Relaxed surfaces of Ti4N3 (R-3m)

Miller indices refer to the conventional cell with roughly a = 3.0 Å, c = 29.1 Å. A slab's termination, or an adsorbate's site, needn't be the most stable one. Unless it was free, the lattice is the bulk crystal's, which may come from another functional.

A (0001) slab (3 N and 4 Ti atoms), relaxed in RPBE:
7
Lattice="3.0234 0 0 -1.5117 2.6183 0 0 0 21.9879" pbc="T T F"
Ti 0 0 7.383
N 0 1.746 8.502
Ti 1.512 0.873 9.728
N 0 0 10.994
Ti 0 1.746 12.26
N 1.512 0.873 13.486
Ti 0 0 14.605

A (0001) slab with CO added as an adsorbate (1 C, 9 N, 1 O and 12 Ti atoms), relaxed in RPBE with the first 12 atoms held:
23
Lattice="0 5.2366 0 -4.535 2.6183 0 0 0 21.9879" pbc="T T F"
Ti 0 0 6.133
Ti -1.512 2.618 6.133
Ti -3.023 5.237 6.133
N -3.023 1.746 7.252
N 0 1.746 7.252
N -1.512 4.364 7.252
Ti -1.512 0.873 8.478
Ti -3.023 3.491 8.478
Ti 0 3.491 8.478
N 0 0 9.744
N -1.512 2.618 9.744
N -3.023 5.237 9.744
Ti -3.022 1.744 11.001
Ti -4.534 4.365 11.001
Ti -1.484 4.379 10.96
N -3.013 3.497 12.209
N -0.012 3.5 12.224
N -1.51 6.093 12.224
Ti -1.528 2.673 13.369
Ti -2.983 5.194 13.371
Ti -0.107 5.174 13.451
C -1.428 4.409 14.697
O -2.542 3.763 15.018

A (0001) slab with CO added as an adsorbate (1 C, 9 N, 1 O and 12 Ti atoms), relaxed in RPBE with the first 12 atoms held:
23
Lattice="0 5.2366 0 -4.535 2.6183 0 0 0 21.9879" pbc="T T F"
Ti 0 0 6.133
Ti -1.512 2.618 6.133
Ti -3.023 5.237 6.133
N -3.023 1.746 7.252
N 0 1.746 7.252
N -1.512 4.364 7.252
Ti -1.512 0.873 8.478
Ti -3.023 3.491 8.478
Ti 0 3.491 8.478
N 0 0 9.744
N -1.512 2.618 9.744
N -3.023 5.237 9.744
Ti -3.066 1.77 11.022
Ti -1.5 4.349 11.009
Ti -4.516 4.362 11.009
N -1.518 0.876 12.124
N -3.028 3.478 12.269
N -4.525 6.12 12.269
Ti -1.497 2.55 13.341
Ti -2.957 5.258 13.341
Ti -0.076 0.044 13.443
C -1.375 0.794 14.75
O -2.518 1.454 14.953
